Relaxed point defects in K3DySc2O6 (P63/mcm)

Each is one defect in a periodic cell, named by the atoms that it adds and removes. Nearby atoms may have rearranged, and its site needn't be the most stable one. Unless it was free, the lattice is the bulk crystal's, which may come from another functional.

Sc in place of one K atom (Dy6K17O36Sc13, charge +2), loosely relaxed in r2SCAN:
72
Lattice="8.5508 4.9368 0 0 9.8736 0 0 0 12.286" pbc="T T T"
Sc 5.745 6.593 0.006
Dy 0.015 9.87 0.022
Dy 5.741 9.871 0.041
Sc 5.751 13.143 0.01
Sc 2.944 8.205 0.09
Sc 2.931 11.53 0.102
O 1.9 3.242 1.117
O 4.886 4.931 1.066
O 1.899 6.629 1.108
O 7.591 6.656 1.097
O 7.736 9.868 1.094
O 7.598 13.087 1.101
O 4.777 8.14 1.16
O 4.772 11.597 1.171
O 2.296 9.879 1.587
K 0.844 1.777 3.044
K 3.806 3.374 3.023
K 0.947 4.938 3.047
K 6.658 4.935 3.039
K 3.807 6.509 3.021
K 0.857 8.103 3.039
K 6.655 8.239 3.031
K 6.662 11.502 3.03
Sc 3.52 9.892 3.479
O 4.421 8.486 4.626
O 4.437 11.293 4.653
O 1.98 9.882 4.811
O 1.83 3.24 5.049
O 1.827 6.634 5.047
O 7.508 6.646 5.049
O 7.661 9.867 5.04
O 7.516 13.095 5.043
O 4.855 4.933 5.062
Sc 2.795 1.687 6.148
Dy 2.826 4.939 6.124
Sc 2.805 8.185 6.14
Sc 8.526 8.25 6.124
Dy 0.021 9.87 6.082
Dy 5.656 9.867 6.088
Sc 8.519 11.492 6.124
Sc 5.753 3.357 6.17
Sc 5.753 6.497 6.183
O 3.869 3.161 7.149
O 3.868 6.713 7.147
O 0.985 1.687 7.203
O 0.853 4.937 7.244
O 6.585 4.932 7.236
O 0.99 8.182 7.193
O 6.604 8.161 7.171
O 3.665 9.872 7.158
O 6.599 11.576 7.169
K 1.918 3.256 9.246
K 1.915 6.613 9.24
K 7.644 6.602 9.237
K 4.745 8.25 9.231
K 7.593 9.869 9.216
K 4.744 11.491 9.235
K 7.641 13.137 9.231
K 4.775 4.927 9.269
K 1.937 9.869 9.27
O 0.91 4.934 11.142
O 1.066 1.671 11.25
O 3.887 3.187 11.203
O 6.67 4.934 11.179
O 3.882 6.675 11.191
O 6.727 8.163 11.174
O 6.723 11.577 11.17
O 1.067 8.194 11.252
O 3.715 9.872 11.282
Sc 0.05 3.294 12.277
Dy 2.883 4.932 12.272
Sc 0.04 6.572 12.277

Sc in place of one K atom (Dy6K17O36Sc13, charge +1, atomic moments summing to 0.8 μB), loosely relaxed in r2SCAN:
72
Lattice="8.5508 4.9368 0 0 9.8736 0 0 0 12.286" pbc="T T T"
Dy 0.044 9.867 0.046
Sc 2.872 11.53 0.039
Sc 5.706 13.14 0.016
Sc 2.841 8.241 0.072
Dy 5.695 9.874 0.071
O 1.861 3.241 1.096
O 4.857 4.931 1.09
O 1.855 6.633 1.098
O 7.558 6.646 1.096
O 7.714 9.869 1.087
O 7.56 13.083 1.088
O 4.674 11.581 1.159
O 2.039 9.9 1.272
O 4.545 8.43 1.479
K 0.931 1.704 3.068
K 3.791 3.273 3.07
K 0.942 4.94 3.066
K 6.661 4.919 3.066
K 3.778 6.428 3.068
K 0.885 8.152 3.065
K 6.743 8.215 3.069
Sc 3.77 9.567 3.071
K 6.653 11.509 3.066
O 4.535 8.431 4.657
O 2.033 9.901 4.87
O 1.858 3.243 5.041
O 4.857 4.933 5.047
O 1.852 6.634 5.035
O 7.556 6.643 5.037
O 7.712 9.869 5.047
O 4.674 11.587 4.982
O 7.56 13.083 5.046
Sc 2.868 1.66 6.099
Sc 0.014 3.298 6.147
Dy 2.852 4.94 6.139
Sc 0.001 6.568 6.137
Sc 2.842 8.237 6.066
Dy 0.039 9.866 6.09
Dy 5.697 9.873 6.066
Sc 5.707 13.137 6.119
Sc 5.775 6.49 6.176
O 3.894 6.714 7.147
O 1.001 1.698 7.217
O 3.854 3.219 7.236
O 6.601 4.946 7.241
O 1.028 8.183 7.203
O 6.652 8.151 7.195
O 3.714 9.863 7.177
O 6.667 11.569 7.217
O 0.882 4.939 7.27
K 1.908 3.267 9.213
K 4.76 4.933 9.208
K 1.931 6.615 9.213
K 7.629 6.603 9.21
K 4.739 8.246 9.209
K 1.927 9.878 9.212
K 7.576 9.863 9.212
K 4.743 11.496 9.211
K 7.614 13.151 9.208
O 0.884 4.938 11.149
O 1.003 1.696 11.202
O 3.858 3.215 11.186
O 6.6 4.945 11.184
O 6.652 8.15 11.227
O 1.028 8.183 11.215
O 3.716 9.86 11.244
O 6.668 11.572 11.203
O 3.894 6.715 11.273
Sc 0.016 3.298 12.273
Dy 2.856 4.938 12.276
Sc 5.773 6.493 12.251
Sc 0.003 6.567 12.283

One K vacancy (Dy14K41O84Sc28, charge -1), relaxed in r2SCAN:
167
Lattice="5.7005 0 -12.286 2.8503 14.8104 0 14.2513 4.9368 0" pbc="T T T"
Sc 8.563 1.631 -12.282
Dy 8.558 4.929 -12.283
Dy 14.251 4.932 -12.279
Sc 17.107 6.581 -12.282
Sc 8.556 8.227 -12.284
Sc 14.253 8.231 -12.284
Sc 19.961 8.221 -12.283
Dy 11.407 9.882 -12.284
Dy 17.104 9.876 -12.279
Sc 19.955 11.519 -12.282
Sc 11.413 13.18 -12.284
Sc 17.095 13.167 -12.281
Dy 14.235 14.81 -12.255
Dy 19.955 14.811 -12.28
Sc 17.094 16.453 -12.282
Sc 19.956 18.101 -12.282
O 7.564 3.217 -11.185
O 13.259 3.216 -11.176
O 10.536 4.935 -11.183
O 16.237 4.936 -11.174
O 18.972 6.647 -11.181
O 7.564 6.652 -11.178
O 13.263 6.653 -11.176
O 10.413 8.157 -11.179
O 16.115 8.158 -11.175
O 7.688 9.873 -11.179
O 13.385 9.875 -11.182
O 19.087 9.874 -11.177
O 10.413 11.594 -11.188
O 16.109 11.594 -11.176
O 13.27 13.062 -11.247
O 18.966 13.096 -11.176
O 10.529 14.811 -11.247
O 16.233 14.811 -11.175
O 18.967 16.526 -11.177
O 13.27 16.559 -11.246
O 21.823 18.036 -11.182
K 6.799 1.56 -9.213
K 9.504 3.141 -9.214
K 6.66 4.915 -9.214
K 12.337 4.92 -9.215
K 18.077 4.936 -9.214
K 9.509 6.563 -9.216
K 15.208 6.585 -9.215
K 6.657 8.226 -9.214
K 12.355 8.246 -9.215
K 18.083 8.213 -9.215
K 9.512 9.895 -9.216
K 15.19 9.892 -9.213
K 6.681 11.538 -9.215
K 18.035 11.532 -9.214
K 12.355 11.667 -9.215
K 15.083 13.214 -9.213
K 9.65 13.25 -9.215
K 18.036 14.812 -9.214
K 15.087 16.411 -9.215
K 18.039 18.083 -9.215
O 4.835 4.938 -7.252
O 16.237 4.935 -7.256
O 7.563 6.652 -7.251
O 13.263 6.652 -7.255
O 10.413 8.156 -7.252
O 16.116 8.158 -7.254
O 7.687 9.872 -7.251
O 16.109 11.594 -7.25
O 18.965 13.095 -7.25
O 16.233 14.809 -7.251
O 18.967 16.525 -7.251
O 16.109 18.025 -7.253
O 4.722 1.71 -7.248
O 7.564 3.217 -7.243
O 10.535 4.934 -7.246
O 13.386 9.875 -7.246
O 10.414 11.593 -7.243
O 7.573 13.1 -7.248
O 13.27 13.061 -7.181
O 10.529 14.81 -7.179
O 13.27 16.557 -7.181
Dy 14.252 4.932 -6.152
Dy 14.235 14.809 -6.171
Sc 5.709 3.283 -6.146
Sc 11.4 3.285 -6.128
Dy 8.557 4.929 -6.146
Sc 5.704 6.581 -6.146
Sc 11.403 6.582 -6.146
Sc 17.109 6.581 -6.147
Sc 8.556 8.227 -6.147
Sc 14.254 8.229 -6.145
Dy 5.704 9.874 -6.148
Dy 11.408 9.881 -6.147
Dy 17.104 9.875 -6.15
Sc 8.559 11.527 -6.145
Sc 14.251 11.524 -6.126
Sc 5.705 13.164 -6.147
Sc 11.412 13.178 -6.145
Sc 17.094 13.166 -6.145
Dy 8.558 14.81 -6.125
Sc 11.412 16.44 -6.145
Sc 17.094 16.453 -6.145
O 6.686 1.725 -5.02
O 3.841 3.221 -5.043
O 9.541 3.24 -5.009
O 6.572 4.94 -5.04
O 12.281 4.945 -5.032
O 15.244 6.648 -5.044
O 3.843 6.651 -5.038
O 9.545 6.653 -5.038
O 6.694 8.158 -5.038
O 12.396 8.157 -5.039
O 9.423 9.87 -5.04
O 15.131 9.862 -5.03
O 6.691 11.589 -5.04
O 12.391 11.568 -5.008
O 9.536 13.085 -5.02
O 15.254 13.098 -5.025
O 6.561 14.81 -5.033
O 12.283 14.809 -5.014
O 17.976 14.81 -5.039
O 15.254 16.521 -5.027
O 18.094 18.032 -5.042
K 4.752 1.651 -3.069
K 7.606 3.291 -3.072
K 4.757 4.941 -3.077
K 10.455 4.942 -3.069
K 7.604 6.582 -3.074
K 13.301 6.587 -3.074
K 4.753 8.229 -3.072
K 10.453 8.225 -3.074
K 16.156 8.223 -3.073
K 7.61 9.87 -3.078
K 13.31 9.866 -3.065
K 4.749 11.52 -3.074
K 10.457 11.518 -3.071
K 16.155 11.517 -3.068
K 7.602 13.161 -3.068
K 13.303 13.163 -3.068
K 4.753 14.81 -3.075
K 10.454 14.808 -3.06
K 16.155 14.809 -3.076
K 13.302 16.457 -3.069
K 16.151 18.098 -3.072
O 0.984 1.725 -1.122
O 3.84 3.241 -1.133
O 9.545 3.222 -1.1
O 6.58 4.946 -1.113
O 12.262 4.938 -1.111
O 3.845 6.653 -1.107
O 9.543 6.65 -1.1
O 6.695 8.157 -1.106
O 12.39 8.158 -1.102
O 3.721 9.87 -1.106
O 9.43 9.863 -1.112
O 15.122 9.875 -1.103
O 6.69 11.569 -1.134
O 12.395 11.588 -1.1
O 3.835 13.086 -1.123
O 9.554 13.099 -1.113
O 15.245 13.095 -1.104
O 6.582 14.811 -1.126
O 12.276 14.81 -1.101
O 9.554 16.522 -1.113
O 15.242 16.526 -1.105
Dy 0.007 -0.001 -0.015
Sc 5.7 3.286 -0.015
Sc 5.703 6.582 0
Sc 2.858 11.526 0.001
Sc 8.55 11.525 -0.015
